Relaxed point defects in ScZnPO (R-3m)

Each is one defect in a periodic cell, named by the atoms that it adds and removes. Nearby atoms may have rearranged, and its site needn't be the most stable one. Unless it was free, the lattice is the bulk crystal's, which may come from another functional.

O in place of one Sc atom (O15P14Sc13Zn14, charge -3), loosely relaxed in r2SCAN:
56
Lattice="-9.3565 -3.2412 0 -7.4852 6.4824 0 -1.8713 -1.0804 -9.665" pbc="T T T"
Zn -15.088 0.071 -9.019
Zn -9.465 -3.153 -8.796
Zn -7.521 0.021 -8.831
Zn -11.32 0.058 -8.784
Zn -9.463 3.285 -8.82
Zn -13.133 3.281 -8.74
Zn -3.771 0.022 -8.519
P -16.954 1.159 -8.296
P -7.547 -2.123 -8.022
P -13.236 1.106 -8.012
P -9.401 1.111 -8.048
P -5.708 1.194 -8.034
P -11.267 -2.064 -7.903
P -11.294 4.33 -7.858
O -7.337 4.213 -6.679
Sc -13.071 -1.091 -6.054
Sc -5.719 -1.079 -6.076
Sc -9.353 -0.998 -6.08
Sc -11.252 2.167 -6.074
Sc -15.051 2.142 -5.991
Sc -7.454 2.212 -6.008
O -7.517 0.018 -5.599
O -11.251 0.097 -5.612
O -4.206 0.197 -5.575
O -13.2 3.21 -5.611
O -8.995 -2.939 -5.543
O -14.748 -0.065 -5.512
O -9.376 2.725 -5.52
O -5.732 -1.168 -4.01
O -12.921 -1.129 -3.975
O -9.442 -0.961 -4
O -7.346 2.183 -3.986
O -11.351 2.258 -4.009
O -9.406 5.436 -4.044
O -15.045 2.076 -3.927
Sc -9.532 -3.22 -3.651
Sc -3.711 -0.044 -3.652
Sc -13.131 3.258 -3.579
Sc -9.402 3.335 -3.623
Sc -7.519 0.007 -3.532
Sc -11.221 0.056 -3.541
Sc -5.514 3.124 -3.526
P -13.058 1.059 -1.764
P -7.567 -2.071 -1.668
P -9.383 1.125 -1.726
P -5.62 1.062 -1.729
P -7.611 4.315 -1.677
P -11.253 4.357 -1.711
P -1.879 1.08 -1.616
Zn -15.021 2.169 -1.517
Zn -7.485 2.155 -0.852
Zn -5.631 -1.094 -0.833
Zn -3.761 2.139 -0.828
Zn -11.232 2.229 -0.842
Zn -9.452 -1.006 -0.744
Zn -9.426 5.452 -0.71

O in place of one Sc atom (O15P14Sc13Zn14, charge -5), relaxed in r2SCAN:
56
Lattice="-9.3565 -3.2412 0 -7.4852 6.4824 0 -1.8713 -1.0804 -9.665" pbc="T T T"
Zn -7.435 -0.002 -8.964
Zn -11.195 0.001 -8.901
Zn -14.985 0.047 -8.798
Zn -13.048 3.262 -8.831
Zn -9.382 -3.263 -8.655
Zn -3.688 -0.012 -8.69
Zn -9.328 3.26 -8.712
P -7.443 -2.127 -8.071
P -9.309 1.048 -8.124
P -5.612 1.092 -8.066
P -13.049 1.092 -8.034
P -11.22 -2.097 -7.947
P -11.214 4.311 -7.932
P -16.83 1.073 -7.845
Sc -13.063 -0.981 -6.087
Sc -9.284 -1.001 -6.13
Sc -7.372 2.11 -6.09
Sc -14.98 2.176 -6.099
Sc -5.531 -1.165 -6.02
Sc -11.231 2.222 -6.046
O -14.867 0.042 -5.677
O -11.137 0.032 -5.692
O -7.498 0.038 -5.697
O -13.217 3.118 -5.703
O -8.915 -2.947 -5.596
O -9.283 2.644 -5.564
O -4.237 0.36 -5.544
O -11.278 4.351 -4.69
O -7.18 2.121 -4.07
O -5.974 -1.187 -4.014
O -9.342 -0.982 -4.032
O -12.985 -0.837 -4.045
O -11.388 1.984 -4
O -14.962 2.095 -4.006
O -9.121 5.552 -4.005
Sc -3.602 -0.298 -3.773
Sc -9.616 3.524 -3.811
Sc -9.25 -3.186 -3.627
Sc -11.178 0 -3.591
Sc -7.505 0.083 -3.607
Sc -13.001 3.285 -3.642
Sc -5.506 3.25 -3.587
P -9.319 1.14 -1.795
P -5.509 1.059 -1.811
P -1.834 1.09 -1.663
P -11.202 4.337 -1.671
P -7.456 4.338 -1.65
P -7.503 -2.161 -1.593
P -13.103 1.151 -1.634
Zn -7.399 2.152 -0.952
Zn -5.612 -1.069 -0.894
Zn -11.181 2.166 -0.879
Zn -3.69 2.204 -0.884
Zn -9.354 -1.01 -0.831
Zn -9.322 5.42 -0.804
Zn -14.982 2.181 -0.733

O in place of one Zn atom (O15P14Sc14Zn13, charge -2), loosely relaxed in r2SCAN:
56
Lattice="-9.3565 -3.2412 0 -7.4852 6.4824 0 -1.8713 -1.0804 -9.665" pbc="T T T"
Zn -3.725 -0.172 -8.953
Zn -9.498 3.35 -8.953
Zn -14.964 -0.008 -8.763
Zn -11.164 0.006 -8.751
Zn -7.455 0.06 -8.764
Zn -12.98 3.31 -8.764
Zn -9.349 -3.244 -8.749
P -11.268 -2.171 -7.979
P -16.872 1.051 -7.973
P -5.525 1.058 -7.978
P -9.329 1.172 -7.981
P -7.467 -2.116 -7.939
P -13.074 1.081 -7.901
P -11.2 4.336 -7.784
Sc -9.314 5.435 -6.187
Sc -5.533 -1.069 -6.051
Sc -13.059 -1.031 -6.058
Sc -9.284 -1.041 -6.082
Sc -14.923 2.196 -6.066
Sc -7.441 2.181 -6.06
Sc -11.185 2.208 -6.025
O -9.174 -3.14 -5.649
O -11.162 0.018 -5.58
O -7.43 0.033 -5.6
O -3.726 0.056 -5.585
O -13.098 3.231 -5.572
O -9.293 3.225 -5.576
O -5.609 3.257 -5.592
O -9.159 5.534 -4.217
O -5.589 -1.095 -3.992
O -13.062 -1.013 -4.017
O -9.298 -1.034 -4.016
O -14.943 2.152 -3.992
O -11.214 2.207 -3.969
O -7.427 2.165 -4.008
Sc -9.317 -3.201 -3.563
Sc -11.196 -0.007 -3.498
Sc -7.426 -0.001 -3.541
Sc -3.606 0.002 -3.548
Sc -13.12 3.225 -3.488
Sc -5.62 3.249 -3.502
Sc -9.314 3.342 -3.538
O -10.654 4.662 -2.589
P -1.866 0.975 -1.713
P -9.293 1.097 -1.672
P -5.587 1.068 -1.711
P -7.557 4.395 -1.696
P -7.534 -2.155 -1.647
P -13.088 1.035 -1.634
P -11.573 4.121 -1.389
Zn -9.43 -1.092 -0.888
Zn -14.985 2.145 -0.882
Zn -3.69 2.098 -0.879
Zn -7.418 2.241 -0.884
Zn -5.752 -0.976 -0.746
Zn -11.169 1.996 -0.739

O in place of one Zn atom (O15P14Sc14Zn13, charge -4), loosely relaxed in r2SCAN:
56
Lattice="-9.3565 -3.2412 0 -7.4852 6.4824 0 -1.8713 -1.0804 -9.665" pbc="T T T"
Zn -3.742 -0.144 -8.998
Zn -9.479 3.323 -8.974
Zn -7.473 0.085 -8.787
Zn -13.128 3.238 -8.789
Zn -9.352 -3.235 -8.702
Zn -14.996 -0.007 -8.729
Zn -11.18 -0.038 -8.733
P -11.286 -2.215 -7.976
P -5.545 1.045 -8.001
P -9.359 1.156 -8.01
P -11.297 4.286 -7.985
P -7.495 -2.075 -7.947
P -13.085 1.06 -7.881
P -7.55 4.314 -7.933
Sc -9.637 5.245 -6.191
Sc -7.424 2.156 -6.055
Sc -5.413 -1.174 -6.026
Sc -13.044 -0.998 -6.033
Sc -9.263 -1.001 -6.044
Sc -14.951 2.185 -6.048
Sc -11.221 2.382 -6.013
O -8.972 -2.996 -5.57
O -11.151 -0.034 -5.583
O -7.46 0.063 -5.592
O -3.769 0.168 -5.644
O -9.249 3.114 -5.643
O -13.183 3.192 -5.599
O -5.608 3.244 -5.6
O -9.102 5.548 -4.272
O -5.622 -1.078 -3.959
O -13.068 -0.954 -4.001
O -9.303 -0.974 -3.969
O -14.935 2.099 -3.966
O -7.413 2.171 -4
O -11.25 2.162 -3.945
Sc -9.29 -3.182 -3.568
Sc -3.607 -0.122 -3.618
Sc -9.397 3.417 -3.615
Sc -11.197 0.016 -3.519
Sc -7.426 0.027 -3.549
Sc -13.122 3.22 -3.514
Sc -5.619 3.234 -3.501
O -10.551 4.713 -2.454
P -1.875 1.014 -1.758
P -9.308 1.125 -1.66
P -5.577 1.069 -1.728
P -7.524 4.38 -1.714
P -7.528 -2.143 -1.639
P -13.091 1.068 -1.593
P -11.637 4.088 -1.45
Zn -9.432 -1.079 -0.89
Zn -3.696 2.12 -0.894
Zn -14.995 2.163 -0.851
Zn -7.419 2.23 -0.891
Zn -5.752 -0.955 -0.724
Zn -11.166 2.003 -0.691

P in place of one O atom (O13P15Sc14Zn14, charge -1), loosely relaxed in r2SCAN:
56
Lattice="-9.3565 -3.2412 0 -7.4852 6.4824 0 -1.8713 -1.0804 -9.665" pbc="T T T"
Zn -7.514 -0.013 -8.868
Zn -13.13 3.162 -8.922
Zn -9.355 3.202 -8.916
Zn -11.235 -0.094 -8.751
Zn -14.945 -0.025 -8.84
Zn -3.771 -0.004 -8.791
Zn -9.364 -3.246 -8.707
P -7.446 -2.167 -8.077
P -11.292 4.255 -8.084
P -16.814 1.038 -7.958
P -13.092 1.044 -7.963
P -9.369 1.046 -8.007
P -5.671 1.072 -8.03
P -11.248 -2.234 -7.784
Sc -9.441 5.02 -6.55
Sc -13.17 -1.072 -6.069
Sc -5.791 -1.087 -6.074
Sc -9.338 -1.014 -6.077
Sc -11.235 2.063 -6.111
Sc -7.451 2.133 -6.12
Sc -14.812 2.192 -6.066
O -9.381 3.001 -5.706
O -8.643 -2.853 -5.557
O -11.255 -0.015 -5.606
O -7.526 0.051 -5.627
O -4.332 0.231 -5.594
O -13.007 3.216 -5.627
O -5.632 3.251 -5.616
P -9.294 5.606 -4.233
O -5.819 -1.18 -3.998
O -13.127 -0.994 -3.998
O -9.358 -0.931 -3.982
O -14.798 2.108 -3.982
O -11.227 2.089 -4.027
O -7.481 2.154 -4.041
Sc -9.016 -3.044 -3.578
Sc -4.039 0.113 -3.606
Sc -9.363 3.107 -3.598
Sc -11.254 -0.039 -3.535
Sc -7.528 0.045 -3.529
Sc -13.014 3.197 -3.544
Sc -5.629 3.264 -3.548
P -11.209 4.295 -1.759
P -13.086 1.091 -1.652
P -5.653 1.111 -1.73
P -7.442 4.31 -1.695
P -7.462 -2.122 -1.571
P -9.363 1.041 -1.622
P -1.856 1.129 -1.619
Zn -9.338 5.418 -1.045
Zn -5.543 -1.049 -0.884
Zn -14.954 2.176 -0.864
Zn -11.213 2.164 -0.858
Zn -3.76 2.161 -0.851
Zn -7.518 2.163 -0.843
Zn -9.361 -1.102 -0.725

P in place of one Sc atom (O14P15Sc13Zn14, charge -2), loosely relaxed in r2SCAN:
56
Lattice="-9.3565 -3.2412 0 -7.4852 6.4824 0 -1.8713 -1.0804 -9.665" pbc="T T T"
Zn -7.458 -0.074 -8.907
Zn -11.236 0.042 -8.907
Zn -13.111 3.259 -8.875
Zn -14.993 -0.002 -8.826
Zn -9.433 -3.308 -8.722
Zn -9.37 3.259 -8.694
Zn -3.703 -0.046 -8.613
P -9.32 1.031 -8.122
P -13.103 1.084 -8.085
P -5.631 1.059 -8.071
P -7.522 -2.201 -8.016
P -11.24 -2.073 -8.003
P -11.279 4.285 -7.952
P -16.828 1.043 -7.884
Sc -14.912 2.064 -6.163
Sc -13.05 -1.184 -6.064
Sc -5.787 -1.138 -6.068
Sc -9.418 -0.985 -6.121
Sc -11.228 2.119 -6.132
Sc -7.454 2.145 -6.133
O -14.865 -0.027 -5.654
O -11.202 0.058 -5.67
O -7.569 0.068 -5.689
O -13.11 3.087 -5.683
O -9.277 -3.174 -5.586
P -1.608 -0.31 -5.63
O -9.349 2.778 -5.624
O -4.37 0.168 -5.388
O -6.157 -1.421 -4.105
O -14.999 2.118 -4.067
O -7.382 2.201 -4.06
O -9.129 5.325 -4.101
O -9.334 -1.015 -4.035
O -13.006 -0.935 -4.003
O -11.282 2.143 -4.047
Sc -9.343 3.142 -3.682
Sc -11.192 0.029 -3.576
Sc -7.527 0 -3.601
Sc -3.492 0.215 -3.574
Sc -13.161 3.14 -3.606
Sc -5.591 3.248 -3.583
Sc -9.232 -3.175 -3.423
P -11.212 4.38 -1.88
P -5.55 1.035 -1.825
P -9.337 1.125 -1.775
P -13.096 1.083 -1.704
P -1.802 1.078 -1.686
P -7.473 4.346 -1.662
P -7.511 -2.202 -1.567
Zn -5.595 -1.112 -0.938
Zn -11.227 2.233 -0.947
Zn -7.418 2.161 -0.932
Zn -3.703 2.152 -0.868
Zn -9.351 -1.008 -0.815
Zn -9.377 5.389 -0.806
Zn -14.959 2.108 -0.737

P in place of one Sc atom (O14P15Sc13Zn14, charge -4), loosely relaxed in r2SCAN:
56
Lattice="-9.3565 -3.2412 0 -7.4852 6.4824 0 -1.8713 -1.0804 -9.665" pbc="T T T"
Zn -7.486 -0.041 -8.95
Zn -13.037 3.228 -8.963
Zn -14.985 0.009 -8.885
Zn -11.243 -0.075 -8.808
Zn -3.72 -0.028 -8.65
Zn -9.377 3.272 -8.746
Zn -9.402 -3.292 -8.575
P -7.436 -2.188 -8.155
P -9.344 1.042 -8.161
P -13.099 1.081 -8.064
P -5.666 1.085 -8.074
P -11.264 4.271 -7.954
P -16.821 1.016 -7.95
P -11.23 -2.165 -7.819
Sc -5.708 -1.129 -6.139
Sc -13.145 -1.042 -6.103
Sc -9.355 -0.971 -6.112
Sc -11.263 2.092 -6.118
Sc -7.409 2.097 -6.124
Sc -14.93 2.173 -6.112
O -14.939 0.023 -5.662
O -11.268 0.001 -5.663
O -7.487 -0.019 -5.693
O -13.111 3.174 -5.676
O -8.718 -2.829 -5.59
O -4.422 0.344 -5.586
O -9.342 2.438 -5.603
P -9.349 5.046 -5.079
O -1.886 0.086 -4.234
O -5.774 -1.225 -4.06
O -13.1 -0.953 -4.017
O -9.372 -0.904 -4.027
O -14.884 2.094 -4.028
O -11.363 2.054 -4.034
O -7.33 2.066 -4.042
Sc -9.257 -3.133 -3.667
Sc -3.878 0.032 -3.698
Sc -11.269 -0.038 -3.567
Sc -7.483 -0.03 -3.594
Sc -9.349 2.97 -3.645
Sc -13.103 3.186 -3.597
Sc -5.61 3.259 -3.584
P -11.165 4.331 -1.876
P -5.587 1.063 -1.787
P -7.495 4.362 -1.772
P -7.507 -2.174 -1.659
P -9.348 1.024 -1.698
P -13.096 1.098 -1.702
P -1.813 1.128 -1.533
Zn -5.574 -1.134 -0.953
Zn -7.486 2.195 -0.952
Zn -11.199 2.192 -0.942
Zn -3.73 2.169 -0.865
Zn -9.355 5.419 -0.863
Zn -14.988 2.148 -0.808
Zn -9.306 -1.088 -0.668

P in place of one Zn atom (O14P15Sc14Zn13, charge +3), loosely relaxed in r2SCAN:
56
Lattice="-9.3565 -3.2412 0 -7.4852 6.4824 0 -1.8713 -1.0804 -9.665" pbc="T T T"
Zn -7.511 0.019 -8.852
Zn -9.339 -3.251 -8.829
Zn -14.978 -0.022 -8.819
Zn -11.239 -0.02 -8.841
Zn -3.747 0.13 -8.626
Zn -13.234 3.174 -8.645
Zn -9.251 3.17 -8.628
P -11.24 4.32 -8.345
P -7.528 -2.114 -7.959
P -13.1 1.025 -7.977
P -11.183 -2.155 -7.943
P -9.377 1.033 -7.946
P -16.804 1.104 -7.939
P -5.674 1.081 -7.945
Sc -13.087 -1.09 -6.148
Sc -9.354 -1.064 -6.093
Sc -5.704 -1.04 -6.088
Sc -14.957 2.137 -6.144
Sc -11.24 2.105 -6.125
Sc -7.475 2.168 -6.119
Sc -9.275 5.448 -6.091
O -3.748 -0.112 -5.701
O -13.059 3.27 -5.702
O -9.453 3.294 -5.7
O -9.317 -3.247 -5.631
O -11.232 0.027 -5.635
O -7.5 0.016 -5.566
O -5.567 3.204 -5.642
O -13.057 -1.145 -4.074
O -14.936 2.138 -4.072
O -11.253 2.172 -4.055
O -7.519 2.262 -4.064
O -9.408 -1.104 -4.025
O -5.615 -1.097 -4.035
O -9.322 5.421 -4.03
Sc -3.769 -0.028 -3.665
Sc -13.125 3.216 -3.658
Sc -9.375 3.24 -3.665
Sc -9.302 -3.22 -3.613
Sc -11.237 0.031 -3.615
Sc -5.559 3.205 -3.634
Sc -7.503 0.012 -3.518
P -7.388 -2.183 -1.699
P -9.401 1.017 -1.706
P -13.099 1.057 -1.688
P -5.656 1.162 -1.725
P -1.843 0.913 -1.587
P -11.106 4.422 -1.621
P -7.622 4.399 -1.596
Zn -11.227 2.193 -0.851
Zn -9.291 -1.141 -0.828
Zn -5.578 -0.992 -0.837
Zn -3.731 2.124 -0.83
Zn -14.979 2.154 -0.825
Zn -7.567 2.167 -0.834
P -9.351 5.401 -0.839

P in place of one Zn atom (O14P15Sc14Zn13, charge +1), loosely relaxed in r2SCAN:
56
Lattice="-9.3565 -3.2412 0 -7.4852 6.4824 0 -1.8713 -1.0804 -9.665" pbc="T T T"
Zn -9.33 -3.261 -8.798
Zn -14.972 -0.004 -8.819
Zn -11.255 -0.023 -8.814
Zn -7.5 0.021 -8.815
Zn -9.406 3.25 -8.673
Zn -13.065 3.265 -8.689
Zn -3.744 -0.083 -8.642
P -11.222 -2.181 -8.002
P -7.485 -2.14 -7.983
P -16.844 1.064 -7.978
P -13.106 1.077 -7.99
P -9.384 1.061 -7.99
P -5.611 1.073 -8
P -11.235 4.29 -7.713
Sc -13.092 -1.053 -6.131
Sc -9.339 -1.069 -6.13
Sc -5.595 -1.089 -6.104
Sc -14.989 2.148 -6.133
Sc -7.468 2.136 -6.111
Sc -11.234 2.184 -6.102
Sc -9.373 5.381 -6.121
O -9.347 -3.238 -5.663
O -5.606 3.22 -5.653
O -11.219 -0.005 -5.645
O -7.481 0 -5.622
O -3.76 0.066 -5.635
O -13.17 3.188 -5.619
O -9.306 3.173 -5.621
O -9.345 -1.091 -4.069
O -5.6 -1.099 -4.053
O -13.098 -1.044 -4.058
O -15.01 2.136 -4.057
O -9.374 5.39 -4.096
O -11.245 2.179 -4.045
O -7.453 2.156 -4.043
Sc -9.346 -3.228 -3.644
Sc -11.231 0.018 -3.622
Sc -7.475 -0.008 -3.569
Sc -3.76 0.026 -3.621
Sc -13.148 3.213 -3.603
Sc -9.343 3.202 -3.609
Sc -5.601 3.228 -3.614
P -1.854 1.008 -1.776
P -7.415 -2.177 -1.696
P -9.385 1.034 -1.713
P -13.095 1.084 -1.685
P -5.637 1.147 -1.702
P -11.133 4.409 -1.688
P -7.59 4.384 -1.699
P -9.341 5.47 -1.031
Zn -9.324 -1.132 -0.834
Zn -5.578 -1.018 -0.828
Zn -15 2.148 -0.827
Zn -3.71 2.137 -0.832
Zn -11.214 2.207 -0.838
Zn -7.551 2.177 -0.826

P in place of one Zn atom (O14P15Sc14Zn13, charge +2, atomic moments summing to 0.6 μB), loosely relaxed in r2SCAN:
56
Lattice="-9.3565 -3.2412 0 -7.4852 6.4824 0 -1.8713 -1.0804 -9.665" pbc="T T T"
Zn -9.35 -3.252 -8.821
Zn -14.977 -0.012 -8.823
Zn -11.238 -0.007 -8.836
Zn -7.5 0.011 -8.845
Zn -13.189 3.198 -8.67
Zn -3.744 0.089 -8.636
Zn -9.283 3.189 -8.648
P -11.234 4.319 -8.16
P -11.192 -2.144 -7.953
P -7.521 -2.129 -7.966
P -13.103 1.04 -7.979
P -9.368 1.04 -7.959
P -5.661 1.089 -7.957
P -16.81 1.095 -7.948
Sc -13.085 -1.074 -6.137
Sc -9.351 -1.064 -6.104
Sc -5.652 -1.063 -6.103
Sc -14.97 2.144 -6.138
Sc -11.238 2.155 -6.121
Sc -7.468 2.159 -6.115
Sc -9.328 5.415 -6.116
O -3.76 -0.048 -5.675
O -13.095 3.242 -5.673
O -9.402 3.247 -5.671
O -9.335 -3.249 -5.646
O -11.226 0.033 -5.635
O -7.487 0.005 -5.587
O -5.575 3.211 -5.639
O -13.066 -1.115 -4.063
O -14.963 2.143 -4.066
O -7.497 2.226 -4.057
O -9.341 5.413 -4.07
O -9.391 -1.103 -4.039
O -5.609 -1.1 -4.043
O -11.251 2.18 -4.049
Sc -9.327 -3.229 -3.627
Sc -11.234 0.031 -3.61
Sc -3.761 -0.01 -3.64
Sc -13.132 3.221 -3.632
Sc -9.363 3.228 -3.636
Sc -5.574 3.214 -3.618
Sc -7.493 -0.001 -3.541
P -7.412 -2.179 -1.693
P -9.388 1.026 -1.709
P -13.097 1.062 -1.686
P -5.646 1.141 -1.719
P -1.854 0.938 -1.639
P -11.12 4.406 -1.649
P -7.601 4.383 -1.639
Zn -11.224 2.194 -0.852
P -9.343 5.408 -0.873
Zn -9.318 -1.132 -0.831
Zn -5.581 -1.02 -0.837
Zn -14.989 2.15 -0.83
Zn -3.727 2.125 -0.83
Zn -7.546 2.166 -0.835

Sc in place of one O atom (O13P14Sc15Zn14, charge +1), loosely relaxed in r2SCAN:
56
Lattice="-9.3565 -3.2412 0 -7.4852 6.4824 0 -1.8713 -1.0804 -9.665" pbc="T T T"
Zn -14.98 -0.12 -8.892
Zn -9.466 3.265 -8.889
Zn -9.391 -3.26 -8.84
Zn -3.805 -0.121 -8.834
Zn -11.292 0.04 -8.75
Zn -7.571 -0.012 -8.669
Zn -13.204 3.233 -8.712
P -11.313 -2.182 -8.069
P -16.867 1.013 -8.124
P -7.618 -2.21 -7.867
P -5.604 0.996 -7.88
P -13.228 1.065 -7.946
P -9.433 1.164 -7.89
P -11.3 4.266 -7.831
Sc -9.242 5.422 -6.523
Sc -6.011 -1.22 -6.21
Sc -13.228 -0.944 -6.188
Sc -11.492 1.956 -6.241
Sc -9.405 -1.093 -6.094
Sc -15.007 2.229 -6.061
Sc -7.467 2.251 -6.076
O -11.367 -0.199 -5.722
O -7.672 0.097 -5.716
O -5.733 3.311 -5.654
O -13.096 3.195 -5.625
O -9.517 -3.383 -5.395
O -8.876 3.812 -5.183
O -2.899 -0.115 -5.055
O -11.001 1.828 -4.271
O -5.656 -0.834 -4.225
O -3.956 2.269 -4.1
O -9.421 -0.907 -4.029
O -7.357 1.992 -4.004
O -14.862 2.11 -3.992
Sc -9.108 5.423 -3.76
Sc -11.339 -0.11 -3.654
Sc -7.507 -0.067 -3.652
Sc -5.693 3.328 -3.569
Sc -13.256 3.476 -3.642
Sc -8.761 -2.843 -3.513
Sc -4.16 0.289 -3.51
Sc -9.337 2.609 -3.537
P -11.007 4.341 -2.566
P -1.799 0.916 -1.81
P -7.561 4.347 -1.766
P -13.01 1.117 -1.678
P -7.26 -2.042 -1.568
P -9.45 1.089 -1.507
P -5.566 1.039 -1.45
Zn -14.972 2.156 -0.98
Zn -11.272 2.527 -0.999
Zn -5.161 -1.235 -0.903
Zn -9.352 -1.138 -0.877
Zn -3.617 2.157 -0.918
Zn -7.511 2.17 -0.837
Zn -9.639 5.249 -0.801

Sc in place of one O atom (O13P14Sc15Zn14, charge +3), loosely relaxed in r2SCAN:
56
Lattice="-9.3565 -3.2412 0 -7.4852 6.4824 0 -1.8713 -1.0804 -9.665" pbc="T T T"
Zn -14.977 -0.113 -8.89
Zn -9.418 3.295 -8.917
Zn -9.373 -3.235 -8.812
Zn -3.771 -0.053 -8.824
Zn -11.277 0.039 -8.781
Zn -7.566 0.015 -8.696
Zn -13.254 3.283 -8.717
P -16.84 1.035 -8.121
P -11.284 -2.158 -8.016
P -13.212 1.101 -8.005
P -5.592 1.014 -7.904
P -9.432 1.2 -7.933
P -11.303 4.288 -7.942
P -7.632 -2.161 -7.798
Sc -9.256 5.369 -6.53
Sc -11.487 2.027 -6.269
Sc -5.903 -1.157 -6.222
Sc -13.205 -0.909 -6.205
Sc -9.398 -0.865 -6.186
Sc -15.054 2.182 -6.064
Sc -7.494 2.301 -6.069
O -11.335 -0.112 -5.706
O -7.614 0.137 -5.703
O -13.096 3.252 -5.659
O -5.724 3.348 -5.637
O -17.042 2.833 -5.252
O -9.062 3.678 -5.264
O -3.019 -0.245 -5.068
O -5.77 -0.937 -4.183
O -11.24 1.919 -4.194
O -9.306 -0.992 -4.099
O -3.944 2.232 -4.12
O -7.389 2.061 -3.992
O -14.78 2.232 -4.004
Sc -9.17 5.371 -3.801
Sc -11.342 -0.159 -3.641
Sc -7.503 0.049 -3.617
Sc -12.948 3.169 -3.646
Sc -5.665 3.346 -3.554
Sc -4.234 0.235 -3.534
Sc -9.431 2.616 -3.526
Sc -8.783 -2.895 -3.393
P -10.999 4.344 -2.339
P -1.779 0.927 -1.883
P -7.536 4.382 -1.819
P -13.016 1.062 -1.687
P -7.252 -2.082 -1.573
P -9.419 1.016 -1.551
P -5.598 1.075 -1.482
Zn -14.949 2.141 -0.958
Zn -11.251 2.402 -0.958
Zn -5.238 -1.167 -0.881
Zn -3.61 2.113 -0.919
Zn -7.533 2.199 -0.9
Zn -9.328 -1.181 -0.848
Zn -9.53 5.325 -0.764

Sc in place of one O atom (O13P14Sc15Zn14, charge +5), loosely relaxed in r2SCAN:
56
Lattice="-9.3565 -3.2412 0 -7.4852 6.4824 0 -1.8713 -1.0804 -9.665" pbc="T T T"
Zn -14.956 -0.091 -8.895
Zn -3.734 -0.021 -8.856
Zn -9.379 3.279 -8.87
Zn -9.335 -3.272 -8.792
Zn -11.202 0.009 -8.782
Zn -13.15 3.226 -8.814
Zn -7.517 0.035 -8.699
P -16.826 1.019 -8.054
P -13.129 1.069 -8.05
P -11.234 -2.171 -8.021
P -11.27 4.303 -8.016
P -7.519 -2.177 -7.932
P -5.544 1.02 -7.916
P -9.378 1.188 -7.896
Sc -9.321 5.391 -6.552
Sc -5.783 -1.179 -6.189
Sc -13.103 -1.036 -6.152
Sc -9.413 -0.932 -6.171
Sc -14.887 2.097 -6.16
Sc -11.378 2.052 -6.198
Sc -7.324 2.117 -6.195
O -11.312 -0.1 -5.682
O -7.529 -0.008 -5.737
O -14.995 0.076 -5.684
O -13.021 3.22 -5.682
O -9.762 -3.52 -5.172
O -3.229 -0.18 -5.126
O -9.358 3.834 -5.12
O -9.294 -0.982 -4.102
O -5.757 -1.028 -4.126
O -11.209 1.953 -4.127
O -7.441 2.045 -4.118
O -3.938 2.239 -4.087
O -14.796 2.264 -4.103
Sc -9.333 5.456 -3.852
Sc -11.328 -0.111 -3.6
Sc -7.511 0.012 -3.64
Sc -12.959 3.21 -3.622
Sc -5.666 3.361 -3.608
Sc -9.355 2.642 -3.473
Sc -8.8 -2.925 -3.431
Sc -4.305 0.288 -3.437
P -11.139 4.397 -1.961
P -1.845 0.972 -1.904
P -7.581 4.399 -1.94
P -13.078 1.051 -1.705
P -7.327 -2.13 -1.588
P -9.368 0.985 -1.574
P -5.704 1.187 -1.508
Zn -11.247 2.232 -0.959
Zn -9.346 -1.193 -0.861
Zn -14.986 2.111 -0.942
Zn -3.669 2.121 -0.924
Zn -5.484 -1.016 -0.826
Zn -7.596 2.29 -0.848
Zn -9.379 5.391 -0.773

Sc in place of one O atom (O13P14Sc15Zn14, charge -1, atomic moments summing to 2.7 μB), loosely relaxed in r2SCAN:
56
Lattice="-9.3565 -3.2412 0 -7.4852 6.4824 0 -1.8713 -1.0804 -9.665" pbc="T T T"
Zn -14.908 0.037 -8.91
Zn -9.358 -3.264 -8.763
Zn -11.2 -0.128 -8.764
Zn -7.513 -0.003 -8.834
Zn -9.313 3.241 -8.792
Zn -3.752 0.031 -8.656
Zn -13.025 3.214 -8.745
P -5.656 1.126 -8.101
P -7.441 -2.172 -8.043
P -16.77 1.037 -7.994
P -13.039 1.047 -7.978
P -9.378 1.065 -7.997
P -11.219 -2.237 -7.786
P -11.161 4.343 -7.819
Sc -14.81 2.155 -6.154
Sc -9.39 -1.073 -6.125
Sc -5.738 -1.087 -6.104
Sc -13.158 -1.011 -6.097
Sc -11.163 2.111 -6.128
Sc -7.391 2.09 -6.145
Sc -8.958 5.226 -6.084
O -9.05 -3.206 -5.696
O -7.542 -0.025 -5.681
O -9.237 3.048 -5.659
O -12.994 3.218 -5.664
O -5.655 3.299 -5.668
O -11.226 -0.031 -5.631
O -4.402 0.347 -5.621
O -9.347 -1.026 -4.055
O -11.216 2.037 -4.063
O -7.351 2.034 -4.065
O -14.746 2.163 -4.062
O -5.861 -1.198 -4.018
O -13.194 -0.857 -4.018
Sc -8.882 -3.079 -3.659
Sc -11.281 -0.071 -3.564
Sc -7.555 -0.037 -3.566
Sc -4.328 0.307 -3.621
Sc -9.278 2.782 -3.617
Sc -12.945 3.222 -3.593
Sc -5.677 3.342 -3.583
Sc -9.481 5.53 -3.138
P -7.594 4.388 -1.766
P -13.095 1.141 -1.693
P -11.189 4.354 -1.678
P -7.467 -2.138 -1.572
P -9.402 0.961 -1.612
P -1.933 1.084 -1.632
P -5.762 1.167 -1.639
Zn -5.573 -1.031 -0.871
Zn -15.026 2.134 -0.911
Zn -11.202 2.2 -0.864
Zn -3.812 2.206 -0.902
Zn -7.629 2.25 -0.841
Zn -9.397 -1.189 -0.749
Zn -9.332 5.455 -0.505
